Relaxed structures from a DFT study of gaseous Al(OEt)2; name: diethoxoaluminium

They can include metastable forms and fragments. An ion may have rearranged or come apart. Learned potentials proposed many of the starting structures.

The neutral form of Al(OEt)2 (1 Al, 4 C, 10 H and 2 O atoms, doublet), relaxed in ωB97X-D3(BJ):
17
pbc="F F F"
Al -1.377 -0.097 1.21
C 2.238 -1.265 1.216
C 1.427 -0.17 1.892
O 0.297 0.174 1.119
H 1.643 -2.187 1.119
H 2.545 -0.948 0.207
H 3.144 -1.497 1.799
H 1.128 -0.496 2.907
H 2.049 0.735 2.018
C -1.188 0.313 -2.174
C -2.064 1.153 -1.255
O -2.358 0.482 -0.042
H -1.001 0.84 -3.123
H -1.679 -0.646 -2.402
H -0.216 0.106 -1.697
H -1.567 2.118 -1.042
H -3.022 1.385 -1.752

The cation of Al(OEt)2 (1 Al, 4 C, 10 H and 2 O atoms, charge +1, singlet), relaxed in ωB97X-D3(BJ):
17
pbc="F F F"
Al -0.388 0.196 -0.239
C 1.642 -2.613 -0.083
C 1.832 -1.434 0.847
O 0.866 -0.399 0.581
H 0.645 -3.065 0.047
H 1.773 -2.315 -1.136
H 2.39 -3.389 0.138
H 1.706 -1.72 1.901
H 2.825 -0.977 0.729
C -1.25 2.24 0.219
C -2.135 1.758 -0.933
O -1.658 0.445 -1.296
H -1.478 3.237 0.627
H -0.178 2.342 -0.099
H -1.346 1.576 1.119
H -3.188 1.69 -0.622
H -2.056 2.428 -1.801

The anion of Al(OEt)2 (1 Al, 4 C, 10 H and 2 O atoms, charge -1, singlet), relaxed in ωB97X-D3(BJ):
17
pbc="F F F"
Al 0.262 1.119 -1.785
C 1.653 1.063 1.802
C 0.683 1.855 0.923
O 0.033 1.035 0.006
H 2.136 1.71 2.558
H 1.12 0.25 2.324
H 2.439 0.605 1.179
H 1.249 2.669 0.416
H -0.058 2.362 1.58
C -0.805 -2.175 -0.804
C -1.601 -1.019 -1.414
O -0.818 -0.224 -2.252
H -1.448 -2.821 -0.177
H 0.005 -1.772 -0.177
H -0.356 -2.793 -1.601
H -2.038 -0.426 -0.585
H -2.454 -1.439 -1.992
